Relaxed structures: Im-3m W(100) on P42/mnm RuIn3(001)

5 cells of W(100) on 1 of RuIn3(001), with [012] along [100]; the film is strained by −0.8% and −0.8% in the plane and +0.7% along its normal. The learned potential PET-MAD placed the film on the substrate, for up to three pairs of terminations. DFT then relaxed up to 6 Å on each side of the interface, with the rest of the substrate held and the rest of the film rigid, and the same atoms of each slab alone.

The interface (In42Ru14W40), relaxed in r2SCAN+rVV10:
96
Lattice="7.0078 0 0 0 7.0078 0 0 0 50.4" pbc="T T F"
In 6.021 1.074 6.643
In 4.773 3.869 6.807
In 0.531 3.641 7.956
In 3.385 6.979 7.952
Ru 5.835 5.866 8.185
Ru 1.037 1.079 8.355
In 5.872 1.127 9.892
In 1.093 5.907 9.885
In 2.461 2.391 10.08
In 4.594 4.582 10.085
Ru 4.6 2.407 11.824
In 0.006 3.505 11.764
Ru 2.411 4.599 11.823
In 3.509 6.999 11.78
In 2.416 2.416 13.509
In 4.592 4.592 13.509
In 5.92 1.088 13.704
In 1.088 5.92 13.704
In 3.504 0 15.426
Ru 1.091 1.091 15.426
In 0 3.504 15.426
Ru 5.917 5.917 15.426
In 5.92 1.088 17.148
In 1.088 5.92 17.148
In 2.416 2.416 17.343
In 4.592 4.592 17.343
In 3.504 0 19.066
Ru 4.595 2.413 19.066
In 0 3.504 19.066
Ru 2.413 4.595 19.066
In 2.416 2.416 20.788
In 4.592 4.592 20.788
In 5.92 1.088 20.983
In 1.088 5.92 20.983
In 3.504 0 22.705
Ru 1.091 1.091 22.705
In 0 3.504 22.705
Ru 5.917 5.917 22.705
In 5.92 1.088 24.427
In 1.088 5.92 24.427
In 2.416 2.416 24.622
In 4.592 4.592 24.622
In 3.344 0.036 26.329
Ru 4.621 2.412 26.317
In 0.035 3.469 26.418
Ru 2.42 4.598 26.35
In 4.701 4.682 27.949
In 5.788 0.846 28.057
In 2.579 2.52 28.098
In 1.294 5.661 28.57
Ru 6.028 5.976 29.829
In 2.282 2.154 30.837
In 3.614 5.226 30.811
In 5.156 1.115 31.013
In 6.635 3.685 30.964
Ru 1.002 6.468 31.479
W 5.786 5.868 32.815
W 3.108 0.24 32.89
W 0.336 1.638 32.887
W 4.398 3.103 32.862
W 1.705 4.44 32.861
W 5.196 0.957 34.378
W 2.383 2.335 34.422
W 6.565 3.779 34.378
W 3.758 5.161 34.421
W 0.979 6.55 34.431
W 3.073 0.256 36.015
W 0.266 1.654 36.001
W 4.48 3.057 36.016
W 1.67 4.454 36.001
W 5.878 5.859 35.993
W 5.179 0.954 37.591
W 2.369 2.352 37.592
W 6.575 3.756 37.589
W 3.774 5.154 37.594
W 0.972 6.557 37.593
W 3.074 0.253 39.191
W 0.271 1.654 39.191
W 4.475 3.056 39.191
W 1.672 4.457 39.191
W 5.877 5.859 39.191
W 5.176 0.953 40.747
W 2.373 2.354 40.747
W 6.578 3.756 40.747
W 3.775 5.157 40.747
W 0.972 6.559 40.747
W 3.077 0.251 42.4
W 0.273 1.653 42.4
W 4.478 3.054 42.4
W 1.675 4.456 42.4
W 5.88 5.857 42.4
W 5.183 0.954 43.816
W 2.38 2.356 43.816
W 6.585 3.757 43.816
W 3.782 5.159 43.816
W 0.979 6.56 43.816

The strained slab of Im-3m W(100) alone (W40), relaxed in r2SCAN+rVV10:
40
Lattice="7.0078 0 0 0 7.0078 0 0 0 24" pbc="T T F"
W 0.123 1.855 6.526
W 4.466 3.329 6.511
W 1.726 4.219 6.513
W 6.041 5.704 6.53
W 3.058 0.257 6.587
W 5.169 0.96 7.965
W 2.387 2.32 8.021
W 3.777 5.221 8.024
W 0.991 6.581 7.977
W 6.588 3.776 8.072
W 0.276 1.66 9.647
W 4.486 3.072 9.634
W 1.681 4.467 9.638
W 3.082 0.268 9.669
W 5.884 5.883 9.651
W 5.18 0.97 11.212
W 2.376 2.36 11.213
W 6.586 3.771 11.218
W 3.789 5.18 11.214
W 0.984 6.571 11.213
W 3.082 0.267 12.826
W 0.278 1.669 12.826
W 4.483 3.07 12.826
W 1.68 4.472 12.826
W 5.885 5.873 12.826
W 5.184 0.967 14.382
W 2.381 2.369 14.382
W 6.586 3.77 14.382
W 3.783 5.172 14.382
W 0.98 6.574 14.382
W 3.084 0.266 16.035
W 0.281 1.667 16.035
W 4.486 3.069 16.035
W 1.683 4.47 16.035
W 5.888 5.872 16.035
W 5.191 0.969 17.451
W 2.388 2.37 17.451
W 6.593 3.772 17.451
W 3.79 5.173 17.451
W 0.987 6.575 17.451

The interface (In42Ru14W40), relaxed in r2SCAN+rVV10:
96
Lattice="7.0078 0 0 0 7.0078 0 0 0 50.4" pbc="T T F"
In 2.473 2.469 6.663
In 4.535 4.524 6.672
In 0.007 3.507 8.188
In 3.497 7.002 8.19
Ru 1.081 1.084 8.393
Ru 5.92 5.924 8.394
In 5.86 1.145 9.957
In 1.137 5.867 9.966
In 2.417 2.411 10.201
In 4.599 4.593 10.205
In 3.507 0.001 11.906
Ru 4.6 2.411 11.931
In 0.002 3.5 11.905
Ru 2.41 4.599 11.932
In 2.416 2.416 13.624
In 4.592 4.592 13.624
In 5.92 1.088 13.819
In 1.088 5.92 13.819
In 3.504 0 15.542
Ru 1.091 1.091 15.542
In 0 3.504 15.542
Ru 5.917 5.917 15.542
In 5.92 1.088 17.264
In 1.088 5.92 17.264
In 2.416 2.416 17.459
In 4.592 4.592 17.459
In 3.504 0 19.181
Ru 4.595 2.413 19.181
In 0 3.504 19.181
Ru 2.413 4.595 19.181
In 2.416 2.416 20.903
In 4.592 4.592 20.903
In 5.92 1.088 21.099
In 1.088 5.92 21.099
In 3.504 0 22.821
Ru 1.091 1.091 22.821
In 0 3.504 22.821
Ru 5.917 5.917 22.821
In 5.92 1.088 24.543
In 1.088 5.92 24.543
In 2.416 2.416 24.738
In 4.592 4.592 24.738
In 3.495 0.002 26.398
Ru 4.576 2.42 26.44
Ru 2.433 4.583 26.442
In 0.002 3.501 26.472
In 2.441 2.322 28.137
In 4.577 4.699 28.122
In 5.783 1.069 28.372
In 1.235 5.89 28.404
In 6.955 3.474 29.79
Ru 1.004 0.945 30.096
Ru 6.012 6.047 30.1
In 3.512 0.034 30.604
In 2.241 2.922 31.276
In 4.668 4.145 31.268
W 1.216 0.559 32.582
W 5.729 6.509 32.583
W 4.323 1.903 32.892
W 6.96 3.557 32.862
W 2.602 5.169 32.889
W 2.078 2.81 34.321
W 4.851 4.267 34.322
W 3.464 0.032 34.426
W 6.298 1.446 34.403
W 0.631 5.631 34.407
W 1.365 0.748 35.964
W 4.172 2.144 35.973
W 6.968 3.537 35.976
W 2.758 4.928 35.974
W 5.566 6.328 35.965
W 2.064 2.837 37.548
W 4.865 4.238 37.548
W 3.464 0.034 37.56
W 6.264 1.438 37.559
W 0.666 5.638 37.56
W 1.362 0.734 39.155
W 4.165 2.135 39.155
W 6.969 3.537 39.155
W 2.764 4.938 39.155
W 5.567 6.34 39.155
W 3.465 0.033 40.711
W 6.268 1.435 40.711
W 2.063 2.836 40.711
W 4.867 4.238 40.711
W 0.662 5.639 40.711
W 1.365 0.735 42.364
W 4.168 2.136 42.364
W 6.971 3.538 42.364
W 2.767 4.94 42.364
W 5.57 6.341 42.364
W 3.472 0.032 43.78
W 6.275 1.433 43.78
W 2.071 2.835 43.78
W 4.874 4.237 43.78
W 0.669 5.638 43.78
